Relaxed structures: amorphous SiO2/HfO2 with an oxide layer of 75% Cs and 25% Rb

Each slab has the added oxide between SiO2 below and HfO2 above. Learned potentials melted, quenched and relaxed it. DFT then relaxed only its middle, for up to 12 steps.

A slab (Cs6Hf24O100Rb2Si24), relaxed in r2SCAN:
156
Lattice="10.5 0 0 0 10.5 0 0 0 30" pbc="T T F"
O 8.543 4.627 5.141
O 1.223 1.496 5.173
O 0.797 4.043 5.165
O 10.306 6.548 5.163
O 5.775 4.204 5.402
O 3.434 2.932 5.457
O 0.224 9.252 5.501
Si 10.056 5 5.646
Si 1.808 2.898 5.782
Si 1.114 0.074 5.954
Si 7.151 4.893 5.965
O 6.842 6.506 5.997
O 2.092 7.518 5.994
Si 0.482 7.724 6.046
O 2.669 10.062 6.007
O 4.549 8.046 6.303
Si 4.738 3.371 6.359
Si 3.081 8.616 6.641
Si 5.918 7.465 6.935
O 5.706 2.26 7.13
O 0.391 0.531 7.322
O 10.038 4.964 7.277
O 1.788 3.089 7.419
O 7.397 4.171 7.412
O 6.677 8.809 7.416
O 8.363 1.619 7.507
O 4.088 4.281 7.556
O 0.072 7.45 7.621
Si 7.131 2.637 7.897
Si 9.507 0.617 8.129
O 5.611 6.534 8.227
O 2.691 8.867 8.207
O 8.942 9.605 8.234
Si 2.647 4.184 8.291
O 1.87 5.605 8.281
Si 0.286 5.98 8.302
Si 7.537 9.067 8.762
O 6.992 2.59 9.503
O 7.629 7.641 9.524
O 4.423 10.196 9.547
O 9.95 1.065 9.579
Si 6.375 6.607 9.649
Si 2.944 9.541 9.67
O 2.775 3.757 9.821
O 10.219 5.816 9.81
O 6.921 10.094 9.845
O 2.023 0.214 10.312
O 7.016 5.287 10.286
O 5.224 7.098 10.625
O 9.846 3.314 10.714
Si 5.551 10.34 10.681
O 2.98 8.344 10.796
Si 9.739 1.724 10.999
Si 6.959 2.205 11.073
Si 10.191 4.83 11.107
O 5.655 1.301 11.348
Si 2.61 3.941 11.421
O 8.268 1.366 11.545
Si 4.33 7.959 11.628
O 1.196 4.793 11.764
Si 1.938 0.884 11.851
O 2.503 2.424 11.949
Si 7.314 5.015 11.864
O 5.226 9.307 11.893
O 0.296 1.135 12.048
O 3.883 4.734 11.987
O 6.976 3.457 12.067
O 8.943 5.326 12.076
O 6.292 5.779 12.838
Cs 0.483 8.216 12.869
O 4.057 7.128 12.971
O 2.454 10.455 12.989
Si 4.655 5.559 13.225
O 4.359 4.959 14.611
Rb 4.189 9.721 15.01
Rb 0.508 0.824 15.052
Cs 1.736 5.82 15.465
O 0.597 8.608 15.606
O 3.192 7.923 16.577
Cs 4.226 2.923 16.921
Cs 8.196 7.7 17.05
Hf 1.367 9.084 17.357
O 2.773 0.112 17.555
O 10.467 0.134 17.597
Cs 9.897 3.106 17.73
O 2.81 5.445 17.998
O 5.787 6.134 17.989
Hf 3.976 7.069 18.157
O 7.912 9.931 18.832
O 0.084 8.328 18.856
O 2.532 8.4 19.044
O 4.929 1.025 19.366
O 7.827 3.998 19.436
O 4.979 8.832 19.434
O 1.461 3.157 19.532
Hf 9.826 10.178 19.454
Hf 3.26 10.36 19.511
O 4.589 3.71 19.567
Hf 6.086 5.082 19.716
Hf 2.568 4.833 19.954
Hf 6.413 10.288 19.988
O 1.292 0.107 20.06
O 4.113 6.258 20.155
O 9.599 1.532 20.306
O 1.424 6.303 20.564
Cs 9.144 6.447 20.75
Hf 1.329 8.245 20.762
O 6.506 6.603 20.864
O 3.093 1.328 21.078
O 6.732 1.467 21.056
Hf 1.125 2.069 21.124
Hf 4.766 2.439 21.12
Hf 8.232 2.884 21.095
Hf 4.965 7.713 21.302
O 10.105 9.131 21.367
O 3.129 8.932 21.486
O 10.072 3.606 21.603
O 3.054 3.786 21.615
O 6.391 3.914 21.562
O 6.388 9.165 21.583
O 1.267 0.287 23.182
O 4.774 0.284 23.177
O 8.279 0.284 23.177
O 1.277 5.54 23.191
O 4.783 5.539 23.182
O 8.277 5.537 23.186
O 1.274 3.013 23.38
O 4.777 3.011 23.367
O 8.277 3.009 23.377
O 1.272 8.259 23.383
O 4.773 8.259 23.376
O 8.277 8.256 23.378
Hf 3.028 4.13 23.666
Hf 6.527 4.128 23.665
Hf 10.025 4.129 23.672
Hf 3.023 9.376 23.665
Hf 6.526 9.373 23.659
Hf 10.023 9.376 23.666
Hf 1.273 1.541 24.766
Hf 4.775 1.541 24.758
Hf 8.274 1.536 24.763
Hf 1.274 6.792 24.776
Hf 4.776 6.79 24.769
Hf 8.275 6.789 24.772
O 3.023 0.249 25.133
O 6.526 0.245 25.128
O 10.021 0.246 25.139
O 3.033 5.498 25.141
O 6.526 5.495 25.142
O 10.024 5.497 25.148
O 3.028 2.689 25.188
O 6.522 2.687 25.189
O 10.023 2.688 25.196
O 3.024 7.941 25.196
O 6.524 7.939 25.192
O 10.023 7.94 25.2

A slab (Cs6Hf24O100Rb2Si24), relaxed in r2SCAN:
156
Lattice="10.5 0 0 0 10.5 0 0 0 30" pbc="T T F"
O 4.267 8.167 5.149
O 5.078 5.465 5.202
O 4.216 2.88 5.277
O 3.462 0.288 5.392
O 9.48 2.924 5.589
O 6.843 3.628 5.641
O 1.594 2.156 5.671
Si 5.203 6.975 5.828
O 1.657 8.867 5.788
Si 3.172 1.799 5.948
Si 5.261 3.991 5.902
O 6.788 7.422 5.93
Si 3.259 9.254 5.899
O 10.28 0.239 6.024
O 8.656 5.58 6.111
Si 0.085 1.847 6.22
Si 8.335 3.964 6.216
O 9.494 8.159 6.16
Si 0.212 9.227 6.511
Si 8.275 7.118 6.592
O 4.516 6.729 7.268
O 4.916 3.97 7.514
O 3.715 9.208 7.469
O 3.427 1.845 7.559
O 0.013 2.103 7.822
O 8.313 3.641 7.796
O 0.502 9.185 8.13
O 8.092 7.309 8.212
Si 3.869 7.798 8.267
Si 4.4 2.756 8.488
Si 9.313 2.744 8.69
O 2.362 7.375 8.695
O 5.733 1.923 8.883
Si 0.977 8.034 9.198
O 8.366 1.553 9.297
O 10.355 6.888 9.36
O 4.732 8.008 9.622
Si 8.768 7.098 9.671
O 3.556 3.29 9.753
O 10.071 3.569 9.872
Si 6.904 1.703 9.955
Cs 2.876 0.464 10.416
O 8.233 5.817 10.523
O 3.919 5.745 10.571
O 8.537 8.406 10.647
O 1.193 8.707 10.666
O 6.885 3.059 10.841
O 6.44 0.448 10.863
Si 4.671 7.117 10.987
Si 3.548 4.269 11.05
Si 0.294 3.351 11.31
O 6.11 6.761 11.548
O 1.961 4.335 11.563
O 0.618 1.915 11.778
Si 7.46 5.991 11.954
O 4.619 3.677 12.145
O 3.885 7.867 12.146
Si 6.237 3.294 12.302
O 10.229 4.51 12.343
Si 1.045 8.433 12.279
Si 8.552 8.59 12.286
Si 6.28 0.27 12.478
O 1.115 6.833 12.498
O 10.072 8.997 12.744
O 7.071 4.631 12.797
O 4.782 10.229 12.836
Si 1.116 5.254 12.878
O 8.247 7.08 12.899
O 7.485 9.703 12.866
O 6.371 1.841 13.107
O 2.157 9.332 13.085
Si 3.801 8.96 13.378
Rb 0.243 0.978 14.3
O 1.593 4.857 14.294
Rb 3.55 2.998 14.783
O 4.133 8.549 14.836
Cs 8.674 4.218 15.479
Cs 6.111 0.306 16.428
O 5.315 4.236 16.412
Cs 2.035 6.847 16.461
Cs 6.301 6.997 16.466
O 6.123 3.111 16.974
O 10.198 2.597 17.346
O 2.974 2.956 17.356
Cs 9.634 10.008 17.928
Hf 1.37 2.726 18.431
Hf 4.66 3.481 18.369
O 0.325 7.58 18.729
O 7.611 1.534 18.816
O 5.533 5.364 18.831
O 2.058 0.823 18.913
O 4.874 1.322 18.863
O 8.114 4.885 18.927
O 5.325 8.492 18.944
O 3.022 5.071 19.048
O 8.032 7.904 18.985
Hf 8.904 2.997 19.052
O 2.846 8.336 19.054
O 0.246 4.487 19.192
Hf 3.958 10.107 19.445
Hf 9.371 6.458 19.49
Hf 4.217 6.765 19.546
O 10.331 1.967 19.889
O 5.516 3.264 20.352
Hf 6.535 1.359 20.508
Hf 6.687 4.945 20.54
Hf 1.328 8.172 20.465
Hf 6.835 8.471 20.525
Hf 1.65 4.944 20.579
O 0.166 9.735 20.642
O 2.163 2.984 20.668
Hf 1.176 0.885 20.774
O 5.414 10.159 20.807
O 8.019 3.129 20.979
O 0.261 6.476 20.996
O 5.565 6.702 20.973
O 7.884 10.144 21.023
O 8.084 6.531 21.097
O 2.839 6.63 21.078
O 2.776 10.029 21.088
O 1.619 1.325 22.709
O 6.868 1.322 22.71
O 1.619 4.822 22.711
O 6.866 4.824 22.711
O 1.618 8.324 22.709
O 6.869 8.319 22.709
O 4.146 1.324 22.91
O 9.398 1.321 22.909
O 4.146 4.826 22.91
O 9.396 4.818 22.91
O 4.147 8.324 22.908
O 9.397 8.321 22.907
Hf 3.036 3.075 23.194
Hf 8.285 3.069 23.195
Hf 3.035 6.575 23.195
Hf 8.286 6.57 23.194
Hf 3.036 10.073 23.194
Hf 8.287 10.072 23.194
Hf 0.374 1.319 24.297
Hf 5.621 1.322 24.297
Hf 0.372 4.818 24.297
Hf 5.621 4.824 24.298
Hf 0.371 8.32 24.296
Hf 5.624 8.322 24.296
O 1.67 3.071 24.667
O 4.476 3.076 24.722
O 6.916 3.071 24.666
O 9.728 3.069 24.722
O 1.67 6.574 24.668
O 4.479 6.576 24.721
O 6.92 6.575 24.669
O 9.729 6.57 24.719
O 1.67 10.071 24.667
O 4.478 10.072 24.721
O 6.918 10.075 24.666
O 9.728 10.07 24.721

A slab (Cs6Hf24O100Rb2Si24), relaxed in r2SCAN:
156
Lattice="10.5 0 0 0 10.5 0 0 0 30" pbc="T T F"
O 6.141 0.869 5.087
O 4.824 8.987 5.207
O 6.362 3.542 5.313
O 5.346 5.989 5.265
O 8.602 1.873 5.373
O 3.577 0.885 5.707
Si 7.016 2.098 5.713
Si 4.957 0.007 5.815
O 0.947 1.643 5.847
O 10.083 3.88 5.836
O 1.465 5.712 5.941
O 9.335 6.486 5.897
Si 5.143 7.518 5.875
Si 9.977 2.309 6.182
Si 5.979 4.816 6.243
Si 10.425 5.354 6.393
O 6.708 7.78 6.355
Si 2.174 0.802 6.527
O 1.809 9.721 6.499
O 3.753 7.246 6.738
Si 7.979 6.825 6.773
O 7.331 5.355 6.962
Si 2.366 6.455 7.092
O 6.782 2.084 7.326
O 5.356 10.391 7.412
O 5.014 4.557 7.523
O 1.222 7.476 7.637
O 9.706 1.882 7.729
Si 1.21 9.049 7.847
O 10.347 5.186 8.008
O 2.41 1.189 8.123
O 8.545 7.534 8.093
O 10.334 9.829 8.122
Si 6.513 0.741 8.183
O 2.702 5.34 8.219
O 7.905 10.429 8.202
Si 9.359 0.531 8.563
Si 4.13 4.897 8.84
O 2.219 9.288 9.091
Si 2.505 0.32 9.532
Si 0.037 5.243 9.575
O 6.177 1.152 9.686
O 4.032 3.555 9.731
Si 8.521 7.281 9.677
O 4.543 6.076 9.911
O 9.088 5.787 10.036
O 9.336 0.963 10.13
O 0.359 3.777 10.189
O 1.101 6.272 10.231
O 3.859 0.418 10.318
O 7.098 7.298 10.392
O 9.504 8.374 10.373
O 1.331 0.705 10.579
Rb 7.499 3.515 10.602
Si 5.31 0.698 11.046
Si 10.423 0.836 11.332
Si 3.99 3.32 11.357
Si 4.343 6.232 11.555
O 2.462 2.955 11.747
Si 0.942 3.48 11.691
O 5.044 2.194 11.762
Si 1.304 6.409 11.835
O 2.868 6.787 12.02
Si 7.077 6.92 12.023
Si 9.604 8.518 11.994
O 5.889 10.153 12.012
O 4.401 4.696 12.095
O 0 2.235 12.211
O 5.445 7.154 12.281
O 10.033 10.075 12.287
O 7.483 5.472 12.435
O 0.9 4.929 12.464
O 0.362 7.564 12.481
O 8.196 8.047 12.642
Cs 2.669 8.904 14.649
Cs 7.998 3.627 14.823
Cs 6.856 9.379 15.071
O 7.957 1.096 16.21
Cs 4.735 6.273 16.982
Rb 4.719 1.297 17.108
Cs 1.252 1.364 17.061
O 3.086 9.021 17.147
O 6.844 8.469 17.667
O 6.632 3.215 17.837
O 3.147 3.254 17.841
Hf 8.022 1.806 17.965
O 9.629 2.921 17.968
Cs 9.808 8.299 18.075
O 1.732 7.107 18.995
Hf 2.884 8.705 19.076
O 7.961 0.119 19.21
O 1.411 10.099 19.338
O 4.709 7.776 19.423
Hf 6.322 9.045 19.384
O 4.723 10.375 19.354
O 4.756 5.147 19.455
O 8.283 5.165 19.475
Hf 3.173 3.693 19.684
Hf 6.472 4.03 19.728
O 1.217 4.512 19.688
Hf 9.868 3.749 19.851
O 7.908 2.628 20.226
O 5.072 2.692 20.311
O 2.675 1.968 20.594
O 10.267 1.953 20.637
O 10.052 7.311 20.78
O 6.871 7.657 20.778
Hf 1.339 6.325 20.875
Hf 1.241 0.571 21.024
Hf 8.402 0.836 21.083
Hf 4.551 0.91 21.051
Hf 8.371 6.376 21.135
Hf 4.628 6.473 21.058
O 2.922 7.518 21.216
O 3.105 4.997 21.483
O 6.484 5.074 21.533
O 6.482 10.495 21.464
O 9.896 4.846 21.585
O 9.935 10.133 21.579
O 3.025 10.168 21.599
O 1.244 0.906 23.198
O 4.738 0.908 23.196
O 8.246 0.905 23.195
O 1.243 6.155 23.193
O 4.738 6.158 23.193
O 8.246 6.156 23.191
O 1.249 3.628 23.389
O 4.746 3.631 23.388
O 8.248 3.63 23.383
O 1.247 8.879 23.388
O 4.746 8.883 23.387
O 8.247 8.881 23.389
Hf 2.996 4.749 23.679
Hf 6.498 4.747 23.674
Hf 9.999 4.747 23.676
Hf 2.996 10 23.681
Hf 6.497 9.998 23.679
Hf 9.998 9.997 23.681
Hf 1.247 2.162 24.782
Hf 4.746 2.165 24.779
Hf 8.248 2.164 24.776
Hf 1.246 7.411 24.778
Hf 4.745 7.414 24.777
Hf 8.247 7.41 24.776
O 6.496 0.873 25.147
O 2.994 6.122 25.149
O 6.496 6.121 25.142
O 9.996 6.119 25.145
O 2.995 0.872 25.153
O 9.997 0.87 25.151
O 2.999 3.315 25.209
O 6.5 3.313 25.203
O 9.996 3.313 25.205
O 2.997 8.564 25.207
O 6.496 8.562 25.206
O 9.997 8.56 25.207

A slab (Cs6Hf24O100Rb2Si24), relaxed in r2SCAN:
156
Lattice="10.5 0 0 0 10.5 0 0 0 30" pbc="T T F"
O 1.266 4.502 5.19
O 0.423 7.21 5.298
O 9.204 5.132 5.367
O 2.024 1.841 5.515
O 6.231 4.824 5.554
O 7.524 7.031 5.623
O 1.295 9.807 5.583
O 9.134 9.117 5.738
O 6.347 9.361 5.704
Si 0.225 5.643 5.754
O 3.734 3.728 5.899
Si 2.143 3.384 6.019
Si 7.704 5.474 5.961
Si 0.193 8.676 6.023
O 3.873 10.435 6.107
Si 2.305 0.413 6.249
Si 7.675 8.526 6.185
Si 4.957 4.532 6.583
Si 5.14 9.681 6.78
O 4.251 5.845 7.221
O 0.579 5.734 7.348
O 7.866 5.01 7.51
O 4.654 8.32 7.519
O 1.551 3.405 7.561
O 0.396 8.59 7.615
O 2.048 0.667 7.832
O 5.615 3.677 7.8
O 7.579 8.41 7.81
O 5.914 10.472 7.981
O 7.849 2.363 8.249
Si 7.139 3.821 8.329
Si 4.088 7.032 8.309
Si 1.022 4.642 8.472
O 2.556 7.418 8.659
Si 7.001 9.549 8.805
O 10.268 1.291 8.867
Si 1.189 8.236 8.963
Si 1.228 0.691 9.195
Si 8.735 1.517 9.308
O 8.179 0.001 9.362
O 10.21 4.712 9.482
O 2.236 4.802 9.578
O 4.851 6.585 9.65
O 1.282 9.65 9.764
O 7.081 4.172 9.894
O 0.288 7.287 9.905
O 6.384 8.876 10.101
O 1.86 1.618 10.314
Si 10.203 5.931 10.611
O 8.638 2.231 10.754
Si 7.496 3.341 11.229
Si 2.27 4.834 11.222
O 8.871 6.412 11.322
Si 4.822 6.538 11.279
O 0.842 5.468 11.708
O 3.449 5.811 11.731
Si 6.205 8.853 11.714
O 3.975 1.205 11.757
Si 2.481 1.804 11.794
O 6.274 2.436 11.773
Rb 9.694 9.438 11.814
O 6.108 5.838 11.923
O 4.754 8.072 11.864
O 2.508 3.427 11.976
O 8.042 4.34 12.334
O 6.129 10.345 12.323
O 7.338 8 12.439
Si 7.681 6.116 12.514
Si 5.395 1.317 12.559
O 1.629 1.029 12.909
O 9.753 0.402 14.028
O 5.223 1.585 14.102
O 8.017 6.178 14.073
Si 0.635 1.147 14.293
Cs 3.949 9.341 14.521
Cs 7.996 2.566 14.636
O 0.59 2.681 14.721
Cs 0.238 5.589 14.871
O 1.502 0.268 15.431
Cs 8.007 9.05 15.374
Rb 3.214 2.736 15.574
Cs 6.309 5.383 16.317
O 10.424 8.297 16.785
O 2.837 8.538 17.1
Hf 1.32 9.687 17.12
Cs 10.133 2.498 17.563
O 1.935 0.876 18.385
O 1.906 3.837 18.406
O 7.844 3.873 18.358
O 7.87 1.054 18.514
O 8.289 6.46 18.492
O 4.871 3.724 18.561
O 1.484 6.561 18.647
O 5.152 8.914 18.623
O 4.879 1.218 18.678
O 5.005 6.448 18.681
Hf 10.085 7.513 18.691
Hf 3.357 7.666 18.904
O 8.553 8.889 19.045
Hf 6.554 2.518 19.057
Hf 3.243 2.553 19.077
O 0.705 9.165 19.088
Hf 6.752 7.81 19.251
Hf 8.395 4.982 20.047
O 10.157 4.074 20.068
Hf 1.424 5.037 20.059
Hf 4.918 10.321 20.15
Hf 8.289 0.05 20.156
Hf 1.498 0.051 20.237
Hf 4.902 5.059 20.23
O 3.149 9.207 20.198
O 10.146 0.869 20.587
O 3.193 3.899 20.581
O 6.622 3.908 20.562
O 3.221 6.444 20.608
O 10.097 6.581 20.557
O 6.637 9.245 20.62
O 3.168 1.235 20.694
O 6.605 1.248 20.706
O 6.668 6.441 20.675
O 1.399 0.034 22.316
O 4.905 0.03 22.322
O 8.396 0.033 22.32
O 1.404 5.288 22.316
O 4.908 5.28 22.32
O 8.404 5.283 22.317
O 1.404 2.558 22.518
O 4.905 2.555 22.525
O 8.402 2.559 22.52
O 1.402 7.81 22.502
O 4.901 7.804 22.51
O 8.399 7.808 22.506
Hf 3.152 1.444 22.812
Hf 6.653 1.441 22.813
Hf 10.151 1.444 22.806
Hf 3.15 6.691 22.8
Hf 6.652 6.689 22.8
Hf 10.151 6.693 22.794
Hf 1.405 4.03 23.902
Hf 4.906 4.026 23.907
Hf 8.406 4.029 23.904
Hf 1.401 9.274 23.895
Hf 4.902 9.272 23.9
Hf 8.4 9.273 23.898
O 3.147 0.062 24.274
O 6.65 0.06 24.28
O 10.147 0.063 24.271
O 3.154 2.878 24.339
O 6.656 2.876 24.341
O 10.155 2.878 24.333
O 3.152 5.317 24.272
O 6.656 5.316 24.275
O 10.153 5.319 24.267
O 3.149 8.122 24.326
O 6.651 8.12 24.327
O 10.152 8.123 24.322

A slab (Cs6Hf24O100Rb2Si24), relaxed in r2SCAN:
156
Lattice="10.5 0 0 0 10.5 0 0 0 30" pbc="T T F"
O 4.432 2.27 5.14
O 1.666 3.479 5.256
O 6.175 0.134 5.425
O 9.395 3.806 5.484
O 7.003 2.709 5.557
O 8.606 9.774 5.808
Si 5.783 1.675 5.867
Si 3.135 2.977 5.873
O 7.207 5.324 6.099
O 6.801 7.912 6.081
O 0.163 8.031 6.131
Si 0.353 3.848 6.208
Si 7.929 3.869 6.21
Si 7.053 9.508 6.251
O 0.58 0.2 6.365
O 3.737 4.37 6.438
Si 10.016 9.482 6.548
O 2.503 6.864 6.584
O 0.433 5.36 6.825
O 2.725 1.775 6.878
Si 6.63 6.561 6.986
Si 0.928 6.899 7.037
Si 3.577 5.791 7.183
O 5.041 6.431 7.275
Si 1.262 1.297 7.368
O 0.365 2.667 7.355
O 5.627 1.62 7.501
O 8.175 3.65 7.797
O 6.676 9.743 7.824
O 9.646 9.429 8.116
O 7.392 6.573 8.431
Si 6.426 0.661 8.559
O 2.892 5.455 8.615
O 0.65 7.372 8.593
O 1.536 0.612 8.796
O 7.923 1.244 8.821
Si 8.172 2.801 9.176
Si 10.229 8.49 9.287
O 5.672 0.446 9.942
Si 8.099 6.559 9.9
O 9.578 2.871 9.997
O 9.179 5.376 10.118
Si 3.4 5.699 10.139
O 8.956 7.927 10.093
O 3.223 9.916 10.138
O 7.012 3.233 10.24
O 5.015 5.553 10.184
Si 1.717 10.458 10.226
O 0.604 9.297 10.372
O 3.096 7.194 10.747
Si 4.538 10.42 10.932
Si 9.604 4.11 11.066
O 2.84 4.563 11.105
O 7.119 6.539 11.184
O 1.53 0.937 11.498
Si 5.76 5.755 11.613
O 4.985 9.046 11.668
O 0.469 4.267 11.821
O 4.093 1.117 11.923
Si 7.03 3.163 11.934
Si 3.869 7.859 12.03
Cs 8.928 10.495 12.074
O 8.52 3.84 12.236
O 6.006 4.372 12.386
Si 1.961 4.405 12.474
Si 2.644 1.393 12.621
O 6.849 1.792 12.646
O 4.864 6.693 12.602
O 2.382 2.907 13.043
O 2.859 8.528 13.059
O 2.013 5.471 13.598
Cs 9.685 6.857 13.732
O 0.444 9.443 13.912
O 2.597 0.487 13.954
Si 1.987 9.434 14.161
Cs 5.516 9.954 14.641
Cs 0.244 3.081 15.639
O 2.587 8.96 15.604
Rb 8.862 10.285 15.934
O 6.91 8.01 16.031
O 9.583 5.502 16.111
Cs 3.234 5.955 16.125
Rb 6.941 4.921 16.451
O 10.326 8.212 16.712
O 0.998 0.509 17.086
Cs 3.695 1.695 17.087
Hf 1.439 9.072 17.288
Hf 10.064 6.416 17.672
Hf 6.581 8.191 17.892
O 9.207 1.631 17.963
O 5.141 9.59 18.082
O 0.833 4.923 18.228
O 5.235 6.642 18.183
O 1.576 7.368 18.427
O 8.134 9.48 18.419
O 6.143 2.068 18.541
O 8.277 6.182 18.604
Hf 0.412 1.065 18.949
O 1.473 9.8 19.294
O 4.299 4.265 19.417
Hf 7.982 1.805 19.514
O 1.607 2.502 19.479
O 9.484 3.35 19.874
Hf 1.052 4.327 20.041
Hf 4.653 6.229 19.969
Hf 4.945 9.764 20.067
Hf 5.126 2.675 20.152
O 6.504 8.376 20.18
O 3.913 0.999 20.308
Hf 8.271 4.941 20.257
Hf 1.562 7.988 20.312
O 3.659 8.216 20.278
Hf 8.398 9.181 20.332
O 10.056 8.175 20.369
O 9.535 0.545 20.455
O 7.003 3.298 20.529
O 2.603 5.92 20.643
O 6.679 0.526 20.693
O 10.118 5.67 20.758
O 6.468 5.829 20.77
O 1.305 4.521 22.346
O 4.804 4.523 22.344
O 8.314 4.522 22.346
O 1.306 9.771 22.345
O 4.808 9.775 22.345
O 8.314 9.771 22.346
O 1.306 1.799 22.542
O 4.803 1.802 22.538
O 8.303 1.799 22.543
O 1.302 7.049 22.545
O 8.3 7.048 22.544
O 4.802 7.05 22.542
Hf 3.054 0.687 22.829
Hf 6.552 0.689 22.83
Hf 10.055 0.686 22.829
Hf 3.052 5.938 22.831
Hf 6.551 5.938 22.832
Hf 10.052 5.936 22.832
Hf 1.306 3.272 23.93
Hf 4.803 3.273 23.929
Hf 8.307 3.273 23.93
Hf 1.304 8.523 23.931
Hf 4.803 8.524 23.93
Hf 8.304 8.522 23.931
O 3.053 4.569 24.303
O 6.554 4.567 24.301
O 10.056 4.567 24.305
O 3.053 9.818 24.302
O 6.555 9.818 24.3
O 10.055 9.816 24.303
O 3.055 2.127 24.355
O 6.551 2.128 24.355
O 10.055 2.126 24.353
O 3.054 7.378 24.356
O 6.549 7.376 24.358
O 10.051 7.376 24.355

A slab (Cs6Hf24O100Rb2Si24), relaxed in r2SCAN:
156
Lattice="10.5 0 0 0 10.5 0 0 0 30" pbc="T T F"
O 7.487 4.775 5.152
O 4.785 4.361 5.261
O 6.222 2.207 5.424
O 2.153 3.563 5.621
O 9.976 4.324 5.585
O 9.567 6.902 5.617
Si 6.265 3.812 5.71
O 1.538 8.068 5.837
O 0.274 1.742 5.911
Si 8.825 5.439 5.915
O 9.984 9.557 6.006
O 6.051 10.086 5.984
O 8.296 1.01 6.078
Si 3.409 4.463 6.144
Si 0.625 3.317 6.155
O 2.889 5.972 6.166
O 4.306 8.141 6.241
Si 6.728 1.001 6.408
Si 10.488 8.053 6.355
Si 9.77 0.587 6.499
Si 2.859 7.511 6.606
Si 5.507 8.925 6.987
O 6.395 3.799 7.331
O 8.242 5.737 7.401
O 6.797 7.999 7.425
O 0.604 3.731 7.71
O 3.838 4.085 7.678
O 6.477 1.127 8.036
O 0.049 7.833 8.007
O 9.853 0.628 8.105
Si 7.15 6.618 8.218
O 2.609 7.785 8.189
Si 5.287 4.387 8.34
O 4.895 9.647 8.306
O 5.663 5.964 8.406
Si 1.264 8.165 9.012
Si 5.765 0.264 9.188
O 1.446 1.825 9.2
Si 0.82 3.324 9.227
O 1.359 9.753 9.248
Si 0.43 0.571 9.341
O 7.592 6.665 9.745
O 9.806 3.242 9.802
O 5.13 3.786 9.814
O 4.809 1.184 10.13
O 1.715 4.308 10.168
O 6.921 10.214 10.184
O 1.16 7.361 10.396
O 10.29 0.628 10.807
Si 4.651 2.64 10.874
Cs 4.029 6.555 10.946
Si 8.148 6.389 11.238
O 9.206 7.584 11.342
O 3.119 2.603 11.408
Si 9.481 3.48 11.366
O 8.88 4.974 11.466
O 8.31 2.483 11.84
Si 1.972 3.811 11.757
Si 0.264 7.547 11.808
Si 7.139 10.053 11.803
O 5.647 2.981 12.103
O 0.419 3.324 12.156
O 6.208 8.799 12.16
O 0.639 9.089 12.216
O 8.643 9.946 12.331
Si 10.203 10.441 12.302
O 6.973 6.394 12.356
Cs 3.357 10.208 12.566
O 6.522 0.763 12.693
Si 6.998 2.341 12.821
O 2.646 4.662 12.876
O 0.498 6.513 12.935
Si 6.278 7.602 13.317
O 0.16 0.751 13.57
O 4.758 7.271 13.654
O 7.282 2.841 14.272
O 7.217 7.927 14.552
Rb 2.265 6.905 14.745
Cs 4.908 4.383 14.834
Cs 8.86 5.571 14.761
Cs 1.139 2.823 15.293
Cs 8.33 0.039 15.37
Rb 5.068 8.095 16.319
O 3.471 5.765 16.785
O 1.708 1.541 18.568
O 5.188 1.525 18.622
O 8.709 1.524 18.589
O 1.59 4.313 18.632
Hf 3.421 5.603 18.647
O 1.51 6.821 18.578
O 5.406 6.823 18.592
O 8.702 6.788 18.61
O 5.298 4.326 18.668
O 8.712 4.317 18.66
O 1.711 9.59 18.677
O 5.198 9.578 18.667
O 8.699 9.587 18.66
Hf 3.445 0.363 19.101
Hf 6.946 0.387 19.098
Hf 10.464 0.362 19.088
Hf 6.975 5.61 19.106
Hf 10.431 5.631 19.101
Hf 8.711 2.944 20.148
Hf 1.728 2.988 20.143
Hf 5.166 2.988 20.147
Hf 1.703 8.152 20.128
Hf 5.208 8.152 20.147
O 3.455 7.095 20.186
Hf 8.701 8.19 20.16
O 6.957 1.821 20.449
O 10.463 1.811 20.439
O 3.435 1.786 20.463
O 6.989 7.051 20.525
O 10.421 7.059 20.521
O 3.439 4.282 20.563
O 3.458 9.576 20.644
O 6.959 9.586 20.625
O 10.443 9.583 20.626
O 6.975 4.312 20.654
O 10.444 4.316 20.651
O 1.704 3.164 22.306
O 5.206 3.161 22.305
O 8.701 3.163 22.304
O 1.708 8.414 22.311
O 5.202 8.412 22.304
O 8.703 8.412 22.307
O 1.704 0.442 22.503
O 5.202 0.44 22.503
O 8.703 0.439 22.501
O 1.704 5.692 22.501
O 5.204 5.69 22.499
O 8.704 5.691 22.501
Hf 3.454 4.578 22.787
Hf 6.953 4.578 22.788
Hf 10.453 4.579 22.788
Hf 3.453 9.827 22.792
Hf 6.951 9.828 22.789
Hf 10.453 9.829 22.792
Hf 1.703 1.915 23.891
Hf 5.203 1.915 23.892
Hf 8.702 1.915 23.889
Hf 1.705 7.163 23.893
Hf 5.204 7.164 23.889
Hf 8.704 7.164 23.892
O 3.451 0.768 24.318
O 6.953 0.769 24.314
O 10.453 0.77 24.316
O 3.454 3.21 24.263
O 6.953 3.212 24.265
O 10.45 3.211 24.262
O 3.455 6.017 24.314
O 6.954 6.019 24.313
O 10.455 6.018 24.315
O 3.457 8.459 24.269
O 6.951 8.461 24.264
O 10.453 8.46 24.267
